Relaxed structures from a DFT study of the reaction O-H* + Hf(OMe)4 → O-Hf(OMe)3* + MeOH (first ligand exchange) on α-cristobalite SiO2(101) with 4.9 single silanols per nm²

They can include metastable forms and reference structures, such as a clean host or a free molecule. Learned potentials proposed many of the starting structures, and made any amorphous part.

A slab (C3H24HfO67Si32), relaxed in r2SCAN+rVV10 with the first 40 atoms held:
127
Lattice="12.8567 0 0 -2.0524 12.6918 0 0 0 27.5" pbc="T T F"
H 7.08 2.814 6
H 3.353 5.987 6
H -0.375 9.16 6
H 8.755 12.333 6
H 1.73 0.184 6.474
H 10.859 3.357 6.474
H 7.132 6.53 6.474
H 3.405 9.703 6.474
O 5.86 1.102 7.332
O 2.133 4.275 7.332
O 11.262 7.448 7.332
O 7.535 10.621 7.332
Si 6.589 2.542 7.355
Si 2.862 5.715 7.355
Si -0.866 8.888 7.355
Si 8.264 12.061 7.355
Si 2.254 0.295 7.843
O 9.267 0.518 7.773
Si 11.383 3.467 7.843
O 5.539 3.691 7.773
Si 7.656 6.64 7.843
O 1.812 6.864 7.773
Si 3.929 9.813 7.843
O 10.941 10.037 7.773
O 0 2.816 7.898
O 9.129 5.989 7.898
O 5.402 9.162 7.898
O 1.675 12.335 7.898
Si 5.232 0.017 8.345
O 2.383 1.84 8.29
Si 1.505 3.19 8.345
O 11.512 5.013 8.29
Si 10.634 6.363 8.345
O 7.785 8.186 8.29
Si 6.907 9.536 8.345
O 4.058 11.358 8.29
O 7.806 2.577 8.414
O 4.078 5.75 8.414
O 0.351 8.923 8.414
O 9.481 12.096 8.414
Si 9.108 1.721 8.849
Si 1.647 8.063 8.848
Si 10.78 11.238 8.849
O 10.407 2.677 8.864
Si 5.377 4.893 8.854
O 6.68 5.848 8.863
O 2.952 9.018 8.865
O -0.774 12.193 8.863
O 5.245 0.664 9.825
O 1.546 3.834 9.822
O 10.64 7.005 9.826
O 6.93 10.15 9.838
O 1.425 7.46 10.328
O 10.58 10.661 10.341
O 8.942 1.138 10.35
O 5.189 4.331 10.356
O 0.105 2.16 11.225
O 1.783 11.674 11.245
Si 4.588 0.412 11.274
Si 0.885 3.579 11.266
O 9.204 5.364 11.279
Si 9.998 6.775 11.287
O 5.478 8.512 11.309
Si 6.299 9.902 11.298
O -0.14 4.778 11.604
O 8.995 7.988 11.647
O 5.294 11.13 11.636
O 3.583 1.61 11.655
Si 1.942 7.652 11.847
Si 9.454 1.373 11.87
Si 5.681 4.53 11.887
Si -1.747 10.865 11.858
O 3.408 7.009 12.032
O -0.285 10.212 12.039
O 10.915 0.748 12.131
O 7.148 3.89 12.102
O 9.55 2.937 12.234
O 2.097 9.218 12.21
O -1.601 12.431 12.226
O 5.804 6.089 12.293
Si 1.254 10.594 12.343
O 5.786 0.436 12.375
Si 12.47 1.111 12.364
O 2.034 3.587 12.402
Si 8.683 4.294 12.384
O 11.181 6.774 12.388
Si 4.922 7.438 12.401
O 7.456 9.936 12.424
Si 5.076 12.312 12.702
O 8.397 0.596 12.831
Si 3.362 2.75 12.797
O 4.642 3.741 12.841
Si -0.368 5.901 12.751
O 0.909 6.893 12.835
Si 8.81 9.116 12.802
O 10.065 10.129 12.841
O -0.152 1.778 13.832
O 1.507 11.207 13.801
O 8.821 4.909 13.878
O 5.119 8.026 13.893
H 0.752 1.733 14.174
O 3.039 2.102 14.241
H 9.712 5.091 14.201
O -0.7 5.183 14.173
O 4.746 11.627 14.18
H -0.368 4.288 14.303
O 8.691 8.478 14.281
H 4.517 8.65 14.345
H 7.992 7.836 14.431
H 5.257 10.85 14.449
H 6.113 2.24 14.607
H 3.726 1.575 14.709
Hf 2.691 11.427 15.338
O 5.054 0.684 15.463
C 6.072 1.663 15.537
O 3.778 9.755 15.621
H 7.051 1.204 15.698
H 3.257 7.825 16.168
H 5.869 2.352 16.361
C 3.627 8.75 16.618
O 1.521 11.196 16.815
H 4.595 8.543 17.081
H -0.459 11.143 17.341
H 2.922 9.067 17.39
C 0.522 11.347 17.78
H 0.524 12.366 18.177
H 0.684 10.65 18.607

A slab (C3H24HfO67Si32), relaxed in r2SCAN+rVV10 with the first 40 atoms held:
127
Lattice="12.8567 0 0 -2.0524 12.6918 0 0 0 27.5" pbc="T T F"
H 7.08 2.814 6
H 3.353 5.987 6
H -0.375 9.16 6
H 8.755 12.333 6
H 1.73 0.184 6.474
H 10.859 3.357 6.474
H 7.132 6.53 6.474
H 3.405 9.703 6.474
O 5.86 1.102 7.332
O 2.133 4.275 7.332
O 11.262 7.448 7.332
O 7.535 10.621 7.332
Si 6.589 2.542 7.355
Si 2.862 5.715 7.355
Si -0.866 8.888 7.355
Si 8.264 12.061 7.355
Si 2.254 0.294 7.843
O 9.266 0.518 7.774
Si 11.383 3.467 7.843
O 5.539 3.691 7.774
Si 7.656 6.64 7.843
O 1.812 6.864 7.774
Si 3.929 9.813 7.843
O 10.942 10.037 7.774
O 0 2.816 7.898
O 9.129 5.989 7.898
O 5.402 9.162 7.898
O 1.675 12.335 7.898
Si 5.232 0.017 8.345
O 2.383 1.84 8.29
Si 1.505 3.19 8.345
O 11.512 5.013 8.29
Si 10.634 6.363 8.345
O 7.785 8.186 8.29
Si 6.907 9.536 8.345
O 4.058 11.358 8.29
O 7.806 2.577 8.414
O 4.078 5.75 8.414
O 0.351 8.923 8.414
O 9.48 12.096 8.414
Si 9.107 1.719 8.852
O 10.407 2.677 8.864
Si 5.379 4.893 8.851
O 6.679 5.85 8.863
Si 1.65 8.063 8.851
O 2.952 9.021 8.863
Si 10.781 11.237 8.853
O -0.776 12.195 8.863
O 5.218 0.674 9.818
O 1.526 3.836 9.821
O 10.655 7.009 9.822
O 6.912 10.186 9.825
O 5.207 4.311 10.348
O 1.464 7.456 10.335
O 10.59 10.658 10.349
O 8.937 1.142 10.356
O 9.18 5.375 11.249
Si 4.552 0.469 11.273
O 0.07 2.19 11.253
Si 0.852 3.609 11.264
Si 9.98 6.784 11.264
O 5.45 8.556 11.265
Si 6.254 9.958 11.275
O 1.726 11.742 11.288
O 3.56 1.688 11.632
O -0.17 4.821 11.58
O 8.973 8.002 11.591
O 5.248 11.174 11.631
Si 9.421 1.379 11.885
Si 5.675 4.554 11.879
Si 1.939 7.699 11.865
Si 11.086 10.871 11.879
O 3.407 7.08 12.131
O -0.308 10.247 12.117
O 10.883 0.768 12.166
O 9.525 2.949 12.236
O 7.138 3.932 12.164
O 5.808 6.127 12.214
O 2.068 9.27 12.18
O -1.652 12.441 12.234
O 5.763 0.518 12.353
Si 12.44 1.131 12.387
O 1.999 3.648 12.399
Si 8.687 4.319 12.382
O 11.136 6.798 12.396
Si 4.946 7.482 12.378
O 7.423 9.983 12.394
Si 1.24 10.644 12.392
Si -0.391 5.939 12.734
Si 8.747 9.119 12.744
Si 5.014 12.345 12.714
O 8.359 0.609 12.841
Si 3.333 2.814 12.788
O 4.612 3.81 12.839
O 0.879 6.935 12.825
O 10.021 10.11 12.836
O -0.163 1.783 13.858
O 8.93 4.975 13.854
O 5.154 8.118 13.861
O 1.538 11.219 13.85
H 0.749 1.75 14.181
O 3.011 2.167 14.229
H 9.846 4.951 14.167
O -0.739 5.215 14.153
H 6.063 8.131 14.189
O 8.392 8.397 14.161
O 4.614 11.694 14.175
H -0.297 4.382 14.349
H 8.796 7.541 14.34
H 5.014 10.879 14.513
H 6.182 2.385 14.564
H 3.741 1.734 14.744
O 5.018 0.943 15.478
C 6.115 1.836 15.508
Hf 2.573 11.693 15.462
H 7.056 1.299 15.661
O 3.783 10.325 16.163
H 5.986 2.556 16.32
H 3.821 8.296 16.481
O 1.201 11.611 16.772
C 3.735 9.229 17.044
H -0.808 11.345 17.079
H 2.8 9.214 17.613
C 0.091 11.667 17.613
H 4.569 9.284 17.751
H -0.065 12.688 17.974
H 0.234 11.012 18.478

A slab (C3H24HfO67Si32), relaxed in r2SCAN+rVV10 with the first 40 atoms held:
127
Lattice="12.8567 0 0 -2.0524 12.6918 0 0 0 27.5" pbc="T T F"
H 7.08 2.814 6
H 3.353 5.987 6
H -0.375 9.16 6
H 8.755 12.333 6
H 1.73 0.184 6.474
H 10.859 3.357 6.474
H 7.132 6.53 6.474
H 3.405 9.703 6.474
O 5.86 1.102 7.332
O 2.133 4.275 7.332
O 11.262 7.448 7.332
O 7.535 10.621 7.332
Si 6.589 2.542 7.355
Si 2.862 5.715 7.355
Si -0.866 8.888 7.355
Si 8.264 12.061 7.355
Si 2.254 0.294 7.843
O 9.266 0.518 7.774
Si 11.383 3.467 7.843
O 5.539 3.691 7.774
Si 7.656 6.64 7.843
O 1.812 6.864 7.774
Si 3.929 9.813 7.843
O 10.942 10.037 7.774
O 0 2.816 7.898
O 9.129 5.989 7.898
O 5.402 9.162 7.898
O 1.675 12.335 7.898
Si 5.232 0.017 8.345
O 2.383 1.84 8.29
Si 1.505 3.19 8.345
O 11.512 5.013 8.29
Si 10.634 6.363 8.345
O 7.785 8.186 8.29
Si 6.907 9.536 8.345
O 4.058 11.358 8.29
O 7.806 2.577 8.414
O 4.078 5.75 8.414
O 0.351 8.923 8.414
O 9.48 12.096 8.414
Si 9.108 1.72 8.849
Si 1.647 8.063 8.848
Si 10.78 11.238 8.85
O 10.408 2.677 8.864
Si 5.377 4.894 8.854
O 6.68 5.848 8.863
O 2.951 9.018 8.865
O -0.774 12.193 8.863
O 5.245 0.662 9.826
O 1.546 3.835 9.822
O 10.638 7.005 9.826
O 6.93 10.154 9.836
O 8.942 1.136 10.349
O 1.428 7.459 10.328
O 10.582 10.661 10.342
O 5.188 4.33 10.356
O 0.104 2.164 11.226
Si 4.586 0.417 11.275
Si 0.885 3.582 11.266
O 9.201 5.369 11.285
Si 9.997 6.78 11.289
O 5.475 8.516 11.302
Si 6.296 9.906 11.294
O 1.777 11.681 11.255
O -0.14 4.782 11.602
O 8.996 7.994 11.647
O 5.29 11.135 11.632
O 3.585 1.619 11.652
Si 1.943 7.655 11.848
Si 9.454 1.375 11.868
Si 5.681 4.533 11.886
Si -1.748 10.867 11.86
O 3.41 7.013 12.037
O -0.287 10.213 12.048
O 10.915 0.75 12.131
O 7.146 3.89 12.102
O 9.551 2.939 12.228
O 2.097 9.221 12.206
O -1.602 12.434 12.225
O 5.807 6.093 12.286
Si 1.252 10.595 12.349
O 5.784 0.439 12.377
Si 12.47 1.113 12.364
O 2.033 3.591 12.403
Si 8.681 4.295 12.386
O 11.181 6.779 12.389
Si 4.925 7.442 12.398
O 7.451 9.942 12.421
Si 5.075 12.317 12.699
O 8.397 0.599 12.83
Si 3.362 2.755 12.797
O 4.64 3.749 12.843
Si -0.368 5.905 12.751
O 0.909 6.898 12.835
Si 8.804 9.123 12.802
O 10.061 10.134 12.841
O -0.153 1.781 13.832
O 1.51 11.196 13.812
O 8.817 4.9 13.883
O 5.133 8.034 13.886
H 0.75 1.733 14.176
O 3.04 2.103 14.238
H 9.705 5.097 14.204
O -0.699 5.187 14.172
O 4.75 11.629 14.179
H -0.367 4.293 14.304
O 8.677 8.487 14.281
H 4.531 8.658 14.344
H 7.938 7.892 14.44
H 5.261 10.851 14.446
H 3.726 1.573 14.706
H 6.078 2.285 14.654
Hf 2.713 11.422 15.334
O 5.054 0.682 15.464
C 6.065 1.666 15.557
O 3.819 9.746 15.595
H 7.052 1.21 15.673
H 5.876 2.315 16.417
H 4.283 7.919 16.431
H 2.589 8.413 16.625
C 3.622 8.77 16.614
O 1.591 11.145 16.835
H 3.857 9.185 17.598
H -0.264 10.703 17.584
C 0.719 11.043 17.92
H 0.605 12.015 18.409
H 1.105 10.327 18.652
